Relaxed structures: Pm-3m NiAl(110) on Fm-3m Cu(110)

3 cells of NiAl(110) on 4 of Cu(110), with [1-11] along [1-10]; the film is strained by +2.0% and +2.0% in the plane and −0.9% along its normal. The learned potential PET-MAD placed the film on the substrate, for up to three pairs of terminations. DFT then relaxed up to 6 Å on each side of the interface, with the rest of the substrate held and the rest of the film rigid, and the same atoms of each slab alone.

The strained slab of Pm-3m NiAl(110) alone (18 Al and 18 Ni atoms), relaxed in r2SCAN+rVV10:
36
Lattice="5.0479 0 0 0 7.1388 0 0 0 24" pbc="T T F"
Al 4.229 0.59 6.947
Al 0.864 2.969 6.947
Al 2.546 5.349 6.947
Ni 1.705 0.589 7.098
Ni 3.388 2.97 7.098
Ni 0.023 5.349 7.098
Ni 0.023 1.78 9.018
Al 2.547 1.779 8.983
Ni 1.705 4.159 9.017
Al 4.229 4.159 8.983
Al 0.864 6.538 8.983
Ni 3.388 6.538 9.018
Ni 1.705 0.589 10.981
Al 4.229 0.589 10.995
Al 0.864 2.969 10.995
Ni 3.388 2.969 10.981
Ni 0.022 5.348 10.981
Al 2.546 5.348 10.995
Ni 0.02 1.78 13.003
Al 2.546 1.779 12.993
Ni 1.703 4.159 13.003
Al 4.229 4.158 12.993
Al 0.864 6.538 12.993
Ni 3.386 6.539 13.003
Ni 1.706 0.588 14.952
Al 4.229 0.588 15.001
Al 0.864 2.967 15.001
Ni 3.389 2.967 14.952
Ni 0.024 5.347 14.952
Al 2.546 5.347 15.001
Ni 0.025 1.777 16.898
Ni 1.708 4.157 16.898
Ni 3.39 6.536 16.898
Al 2.548 1.778 17.022
Al 4.23 4.158 17.022
Al 0.865 6.537 17.022
